Relaxed point defects in Zr3NbC4 (R-3m)

Each is one defect in a periodic cell, named by the atoms that it adds and removes. Nearby atoms may have rearranged, and its site needn't be the most stable one. Unless it was free, the lattice is the bulk crystal's, which may come from another functional.

Ni in place of one Nb atom (C36Nb8NiZr27, net moment 2 μB), relaxed in r2SCAN:
72
Lattice="9.8591 0 0 -4.9295 -8.5382 0 13.1455 7.5895 -10.7492" pbc="T T T"
Zr 8.215 -0.949 -10.746
Zr 16.438 1.893 -10.736
Zr 14.788 4.751 -10.736
C 6.572 -1.898 -9.354
C 9.857 -1.899 -9.376
C 13.149 -1.897 -9.378
C 8.214 0.947 -9.376
C 11.504 0.95 -9.378
C 14.79 0.947 -9.375
C 9.861 3.798 -9.378
C 13.145 3.797 -9.375
C 16.431 3.794 -9.373
Zr 4.94 -2.84 -7.998
Zr 8.204 -2.84 -7.992
Zr 11.504 -2.843 -8.013
Zr 6.572 -0.014 -7.992
Zr 9.863 0.002 -8.033
Zr 13.141 0 -8.035
Zr 8.219 2.846 -8.013
Zr 11.5 2.843 -8.035
Zr 14.786 2.845 -8.015
C 3.293 -3.791 -6.628
C 6.574 -3.846 -6.631
C 9.853 -3.791 -6.626
C 4.886 -0.922 -6.631
C 8.261 -0.923 -6.628
C 11.502 -0.943 -6.632
C 6.573 1.89 -6.626
C 9.864 1.895 -6.632
C 13.14 1.894 -6.63
Nb 1.641 -4.745 -5.358
Nb 4.946 -4.714 -5.376
Nb 8.198 -4.712 -5.375
Nb 3.321 -1.898 -5.376
Ni 6.573 -1.897 -5.375
Nb 9.825 -1.897 -5.373
Nb 4.948 0.917 -5.375
Nb 8.199 0.919 -5.373
Nb 11.505 0.95 -5.391
C 4.885 -2.872 -4.121
C 8.259 -2.873 -4.118
C 11.502 -2.851 -4.117
C 9.852 -0.004 -4.121
C 13.152 -0.004 -4.123
C 6.571 0.051 -4.118
C 8.211 2.849 -4.117
C 14.794 2.849 -4.12
C 11.502 2.853 -4.123
Zr 6.573 -3.781 -2.757
Zr 4.942 -0.955 -2.757
Zr 8.206 -0.955 -2.751
Zr 3.282 -3.797 -2.717
Zr 9.863 -3.795 -2.714
Zr 11.501 -0.952 -2.736
Zr 6.575 1.901 -2.714
Zr 9.856 1.898 -2.736
Zr 13.148 1.899 -2.734
C 1.642 -4.744 -1.372
C 4.932 -4.742 -1.373
C 8.214 -4.742 -1.374
C 3.289 -1.896 -1.373
C 6.573 -1.897 -1.395
C 9.856 -1.897 -1.371
C 4.93 0.946 -1.374
C 8.214 0.946 -1.371
C 11.503 0.949 -1.376
Zr 0 -5.692 0
Zr 6.567 -5.688 -0.013
Zr 4.93 -2.846 -0.003
Zr 8.215 -2.845 0
Zr 3.287 -0.007 -0.013
Zr 6.573 -0.001 0

Ni in place of one C atom (C35Nb9NiZr27), relaxed in r2SCAN:
72
Lattice="9.8591 0 0 -4.9295 -8.5382 0 13.1455 7.5895 -10.7492" pbc="T T T"
C 6.576 -1.896 -9.391
C 9.861 -1.895 -9.384
C 13.149 -1.897 -9.383
C 8.219 0.949 -9.384
C 11.496 0.945 -9.367
C 14.802 0.944 -9.367
C 9.861 3.798 -9.383
C 13.148 3.809 -9.367
C 16.437 3.798 -9.385
Zr 9.921 0.036 -8.089
Zr 16.374 0.037 -8.093
Zr 13.149 5.624 -8.093
Zr 4.931 -2.845 -8.042
Zr 11.507 -2.845 -8.039
Zr 13.148 -0.004 -8.013
Zr 8.22 2.849 -8.039
Zr 11.5 2.85 -8.013
Zr 14.797 2.851 -8.013
C 3.289 -3.793 -6.641
C 6.562 -3.802 -6.63
C 9.878 -3.803 -6.631
C 4.918 -0.954 -6.63
C 11.522 -0.955 -6.63
C 6.575 1.917 -6.631
C 9.863 1.918 -6.63
C 13.15 1.9 -6.631
Ni 8.219 -0.947 -6.469
Nb 8.223 -4.726 -5.365
Nb 13.152 -1.888 -5.382
Nb 4.949 0.946 -5.365
Nb 11.495 0.944 -5.359
Nb 9.87 3.795 -5.382
Nb 16.431 3.795 -5.39
Nb 6.404 -1.995 -5.317
Nb 10.038 -1.995 -5.316
Nb 8.221 1.152 -5.316
C 8.22 -2.865 -4.123
C 4.925 -2.849 -4.096
C 11.513 -2.849 -4.099
C 6.559 0.012 -4.123
C 9.879 0.012 -4.121
C 13.149 0.014 -4.118
C 11.516 2.843 -4.118
C 14.783 2.842 -4.121
C 8.219 2.857 -4.099
Zr 8.222 -0.945 -2.78
Zr 3.292 -3.792 -2.725
Zr 6.58 -3.803 -2.713
Zr 9.857 -3.801 -2.706
Zr 4.926 -0.939 -2.713
Zr 11.509 -0.936 -2.702
Zr 6.566 1.899 -2.706
Zr 9.873 1.896 -2.702
Zr 13.147 1.898 -2.728
C 1.638 -4.747 -1.363
C 4.936 -4.746 -1.366
C 8.224 -4.744 -1.368
C 3.288 -1.891 -1.366
C 6.58 -1.893 -1.374
C 9.862 -1.897 -1.381
C 4.933 0.956 -1.368
C 8.218 0.951 -1.381
C 11.506 0.951 -1.377
Zr 0.001 -5.691 -0.012
Zr 3.29 -5.682 -0.015
Zr 6.574 -5.68 -0.011
Zr 1.654 -2.848 -0.015
Zr 4.933 -2.844 -0.001
Zr 8.209 -2.842 -0.022
Zr 3.298 -0.005 -0.011
Zr 6.573 -0.008 -0.022
Zr 9.856 -0.002 0

Re in place of one Zr atom (C36Nb9ReZr26), relaxed in r2SCAN:
72
Lattice="9.8591 0 0 -4.9295 -8.5382 0 13.1455 7.5895 -10.7492" pbc="T T T"
Zr 14.806 -0.948 -10.748
Zr 13.146 1.898 -10.747
Zr 11.512 4.758 -10.748
C 6.627 -1.866 -9.425
C 9.809 -1.868 -9.42
C 13.146 -1.896 -9.384
C 8.216 0.89 -9.42
C 11.49 0.941 -9.381
C 14.801 0.941 -9.381
C 9.86 3.795 -9.384
C 13.145 3.81 -9.381
C 16.431 3.794 -9.383
Zr 4.947 -2.836 -8.042
Zr 8.217 -2.835 -8.034
Zr 11.485 -2.835 -8.045
Zr 6.583 -0.005 -8.034
Zr 9.849 -0.006 -8.037
Zr 13.145 0 -8.023
Zr 8.217 2.826 -8.045
Zr 11.502 2.846 -8.023
Zr 14.789 2.846 -8.018
C 8.216 -0.948 -6.65
C 3.281 -3.798 -6.647
C 6.578 -3.796 -6.634
C 9.857 -3.794 -6.63
C 4.931 -0.943 -6.634
C 11.499 -0.948 -6.634
C 6.572 1.895 -6.63
C 9.858 1.894 -6.634
C 13.147 1.898 -6.629
Nb 8.213 -4.741 -5.374
Nb 6.573 -1.898 -5.372
Nb 9.861 -1.901 -5.375
Nb 13.145 -1.893 -5.375
Nb 4.93 0.945 -5.374
Nb 11.502 0.949 -5.378
Nb 8.214 0.952 -5.375
Nb 6.573 3.795 -5.375
Nb 9.862 3.793 -5.375
C 4.928 -2.847 -4.12
C 8.217 -2.843 -4.115
C 11.503 -2.844 -4.119
C 6.576 -0.001 -4.115
C 9.859 0 -4.099
C 13.144 -0.005 -4.115
C 8.218 2.846 -4.119
C 11.497 2.848 -4.115
C 14.794 2.849 -4.103
Zr 3.286 -3.795 -2.731
Zr 6.573 -3.794 -2.726
Zr 9.858 -3.775 -2.704
Zr 4.93 -0.949 -2.726
Zr 8.226 -0.943 -2.712
Zr 11.492 -0.944 -2.715
Zr 6.59 1.887 -2.704
Zr 9.858 1.886 -2.715
Zr 13.128 1.887 -2.707
C 4.93 -4.758 -1.368
C 1.644 -4.743 -1.366
C 8.215 -4.743 -1.365
C 3.274 -1.89 -1.368
C 6.585 -1.89 -1.369
C 4.929 0.948 -1.365
C 9.859 -1.839 -1.329
C 8.266 0.919 -1.329
C 11.448 0.917 -1.324
Zr 3.295 -5.708 0
Zr 6.563 -5.707 -0.001
Zr 1.634 -2.831 0
Zr 4.929 -2.846 -0.002
Re 0 0 0
Zr 3.269 -0.001 -0.001

Re in place of one Nb atom (C36Nb8ReZr27), relaxed in r2SCAN:
72
Lattice="9.8591 0 0 -4.9295 -8.5382 0 13.1455 7.5895 -10.7492" pbc="T T T"
Zr 9.858 1.899 -10.748
Zr 18.075 4.744 -10.746
Zr 16.432 7.588 -10.748
C 6.573 -1.897 -9.363
C 9.86 -1.899 -9.373
C 13.146 -1.898 -9.375
C 8.215 0.95 -9.373
C 11.503 0.949 -9.362
C 14.789 0.95 -9.377
C 9.858 3.796 -9.375
C 13.146 3.795 -9.377
C 16.431 3.794 -9.376
Zr 4.939 -2.84 -8.011
Zr 8.207 -2.84 -8.011
Zr 11.503 -2.844 -8.02
Zr 6.574 -0.011 -8.011
Zr 9.85 -0.005 -8.017
Zr 13.157 -0.005 -8.016
Zr 8.218 2.845 -8.02
Zr 14.789 2.846 -8.022
Zr 11.503 2.858 -8.016
C 3.297 -3.788 -6.625
C 6.573 -3.788 -6.621
C 9.848 -3.788 -6.625
C 4.935 -0.952 -6.621
C 8.21 -0.952 -6.621
C 11.502 -0.947 -6.623
C 6.573 1.885 -6.625
C 9.861 1.896 -6.623
C 13.144 1.897 -6.622
Nb 1.643 -4.744 -5.371
Nb 4.943 -4.722 -5.373
Nb 8.205 -4.724 -5.375
Nb 3.312 -1.897 -5.373
Re 6.573 -1.897 -5.375
Nb 9.834 -1.898 -5.376
Nb 4.941 0.929 -5.375
Nb 8.203 0.927 -5.376
Nb 11.503 0.949 -5.379
C 4.935 -2.843 -4.128
C 8.21 -2.843 -4.128
C 11.502 -2.848 -4.126
C 6.573 -0.007 -4.128
C 9.848 -0.006 -4.124
C 13.156 -0.007 -4.124
C 8.214 2.847 -4.126
C 14.79 2.847 -4.127
C 11.502 2.859 -4.124
Zr 3.296 -3.789 -2.732
Zr 6.571 -3.784 -2.738
Zr 9.848 -3.789 -2.733
Zr 4.938 -0.955 -2.738
Zr 8.206 -0.954 -2.738
Zr 11.502 -0.951 -2.73
Zr 6.572 1.885 -2.733
Zr 9.857 1.898 -2.73
Zr 13.145 1.897 -2.727
C 1.642 -4.744 -1.387
C 4.931 -4.745 -1.376
C 8.216 -4.744 -1.372
C 3.286 -1.896 -1.376
C 6.573 -1.898 -1.387
C 9.859 -1.896 -1.374
C 4.929 0.949 -1.372
C 8.217 0.948 -1.374
C 11.503 0.949 -1.373
Zr 1.642 -8.537 0
Zr 0 -5.692 0
Zr 3.287 -5.693 -0.001
Zr -1.642 -2.848 0
Zr 1.643 -2.845 -0.001
Zr 9.859 0 -0.003

Re in place of one C atom (C35Nb9ReZr27), relaxed in r2SCAN:
72
Lattice="9.8591 0 0 -4.9295 -8.5382 0 13.1455 7.5895 -10.7492" pbc="T T T"
Zr 8.216 -0.949 -10.738
C 6.581 -1.892 -9.382
C 9.855 -1.891 -9.374
C 13.151 -1.894 -9.405
C 8.219 0.942 -9.374
C 11.486 0.939 -9.379
C 14.811 0.937 -9.378
C 9.864 3.798 -9.405
C 13.147 3.82 -9.378
C 16.435 3.797 -9.404
Zr 18.08 2.874 -8.081
Zr 16.459 5.683 -8.081
Zr 19.698 5.681 -8.088
Zr 9.896 0.021 -8.039
Zr 13.15 0.003 -8.028
Zr 16.401 0.021 -8.045
Zr 11.507 2.849 -8.028
Zr 14.79 2.847 -8.026
Zr 13.148 5.655 -8.045
C 3.289 -3.794 -6.651
C 6.53 -3.826 -6.667
C 9.908 -3.826 -6.668
C 4.882 -0.97 -6.667
C 11.556 -0.968 -6.667
C 13.149 1.899 -6.652
C 6.57 1.955 -6.668
C 9.869 1.953 -6.667
Re 8.217 -0.948 -5.707
Nb 1.651 -4.739 -5.38
Nb 6.198 -2.114 -5.399
Nb 10.236 -2.113 -5.389
Nb 3.288 -1.898 -5.377
Nb 11.51 0.953 -5.368
Nb 14.787 0.956 -5.37
Nb 8.218 1.383 -5.389
Nb 9.86 3.797 -5.377
Nb 13.151 3.79 -5.37
C 8.223 -2.822 -4.225
C 6.597 -0.007 -4.225
C 9.841 -0.01 -4.225
C 13.15 0.018 -4.124
C 11.52 2.84 -4.124
C 14.777 2.839 -4.123
C 3.29 -5.587 -4.04
C 1.736 -2.896 -4.04
C 4.845 -2.895 -4.039
Zr 8.223 -0.944 -2.767
Zr 3.289 -3.793 -2.67
Zr 6.572 -3.801 -2.721
Zr 9.868 -3.8 -2.715
Zr 4.924 -0.946 -2.721
Zr 11.513 -0.945 -2.711
Zr 6.573 1.908 -2.715
Zr 9.868 1.905 -2.711
Zr 13.148 1.899 -2.729
C 1.626 -4.753 -1.353
C 4.951 -4.756 -1.363
C 8.223 -4.738 -1.383
C 3.286 -1.872 -1.363
C 6.585 -1.89 -1.396
C 9.857 -1.891 -1.392
C 8.221 0.944 -1.392
C 11.498 0.946 -1.389
C 4.938 0.952 -1.383
Zr 0.001 -5.692 -0.007
Zr 3.29 -5.694 -0.003
Zr 6.579 -5.691 -0.011
Zr 1.644 -2.842 -0.003
Zr 4.937 -2.842 -0.018
Zr 8.22 -2.84 -0.024
Zr 3.291 0.004 -0.011
Zr 6.58 0 -0.024
